Relaxed structures from a DFT study of these cases:
- solid Hf(C9H27Si4)(NMe2)3 (C9H27Si4 has SMILES C[Si](C)(C)[Si-]([Si](C)(C)C)[Si](C)(C)C); molecular crystal, 2 formula units per primitive cell
- gaseous Hf(C9H27Si4)(NMe2)3 (C9H27Si4 has SMILES C[Si](C)(C)[Si-]([Si](C)(C)C)[Si](C)(C)C); 2 formula units per primitive cell

They can include metastable forms, forms that only their symmetry keeps from distorting, and reference structures, such as a clean host or a free molecule. Many lattices were held, and may come from another functional.

The crystal (HfSi4C15H45N3), relaxed in rev-vdW-DF2 with the lattice free:
{"group": "R3c", "cell": {"a": 15.376, "c": 19.159}, "sites": [["C", "18b", 0.0013, 0.1963, 0.6806], ["C", "18b", 0.0146, 0.2354, 0.888], ["C", "18b", 0.0545, 0.2061, 0.2288], ["C", "18b", 0.1431, 0.423, 0.0893], ["C", "18b", 0.1536, 0.0186, 0.0301], ["H", "18b", 0.0111, 0.2604, 0.713], ["H", "18b", 0.0131, 0.2328, 0.4561], ["H", "18b", 0.037, 0.2273, 0.6293], ["H", "18b", 0.0394, 0.2363, 0.1808], ["H", "18b", 0.0471, 0.3713, 0.5775], ["H", "18b", 0.0614, 0.4917, 0.5596], ["H", "18b", 0.0629, 0.5007, 0.9296], ["H", "18b", 0.0634, 0.1776, 0.0378], ["H", "18b", 0.1062, 0.4358, 0.4985], ["H", "18b", 0.114, 0.0487, 0.0609], ["H", "18b", 0.1195, 0.4226, 0.0349], ["H", "18b", 0.1204, 0.3449, 0.1033], ["H", "18b", 0.1527, 0.4365, 0.7182], ["H", "18b", 0.1701, 0.4855, 0.9236], ["H", "18b", 0.187, 0.4408, 0.3382], ["Hf", "6a", 0, 0, 0.2429], ["N", "18b", 0.0448, 0.1424, 0.714], ["Si", "6a", 0, 0, 0.3857], ["Si", "18b", 0.1588, 0.0497, 0.9337]]}

A free molecule (15 C, 45 H, 1 Hf, 3 N and 4 Si atoms), relaxed in rev-vdW-DF2:
68
pbc="F F F"
H 3.456 -3.837 1.258
H 3.575 -2.264 2.091
H 2.148 -3.312 2.351
H 0.091 -4.339 -3.068
H 0.485 -2.759 -3.798
H 1.568 -3.474 -2.566
H -1.951 -4.504 2.04
H -3.037 -3.1 1.854
H -2.369 -3.915 0.408
H 3.289 1.629 2.803
H 3.361 1.224 1.069
H 2.699 0.046 2.223
H 0.268 4.217 1.307
H 1.852 3.915 0.557
H 1.739 4.181 2.313
H 0.66 2.164 4.201
H -0.03 0.609 3.675
H -0.903 2.122 3.349
H 0.573 1.156 -4.435
H -0.889 0.605 -3.575
H 0.623 -0.318 -3.426
H 0.281 4.169 -1.451
H -1.069 3.493 -2.391
H 0.454 3.92 -3.208
H 2.94 2.321 -2.955
H 3.08 0.899 -1.892
H 2.957 2.526 -1.187
H -4.295 0.652 1.569
H -2.763 0.479 2.465
H -3.198 -0.715 1.221
H -2.095 3.895 -0.078
H -2.148 3.431 1.639
H -3.65 3.473 0.685
H -4.345 1.433 -1.353
H -3.253 0.104 -1.812
H -2.863 1.774 -2.279
H 3.797 -1.097 -0.156
H 2.526 -1.373 -1.37
H 3.68 -2.684 -0.985
H -1.757 -1.848 -3.023
H -2.152 -1.961 -1.292
H -2.146 -3.441 -2.295
H -1.455 -1.696 3.263
H 0.245 -1.586 2.751
H -0.371 -3.113 3.447
N 2.179 -2.327 0.491
N -0.219 -2.67 -1.796
N -0.99 -2.709 1.444
C 2.868 -2.961 1.597
C 0.515 -3.338 -2.852
C -2.137 -3.594 1.434
C 2.755 1.119 1.983
C 1.237 3.714 1.448
C 0.099 1.665 3.392
C 0.206 0.699 -3.499
C 0.027 3.495 -2.283
C 2.595 1.882 -2.003
C -3.235 0.356 1.477
C -2.577 3.22 0.646
C -3.285 1.151 -1.474
Si 1.025 1.855 1.748
Si 0.703 1.747 -2.001
Si -2.358 1.401 0.162
Si -0.095 0.756 -0.014
C 3.089 -1.855 -0.545
C -1.626 -2.477 -2.121
C -0.632 -2.263 2.785
Hf 0.247 -1.964 0.036
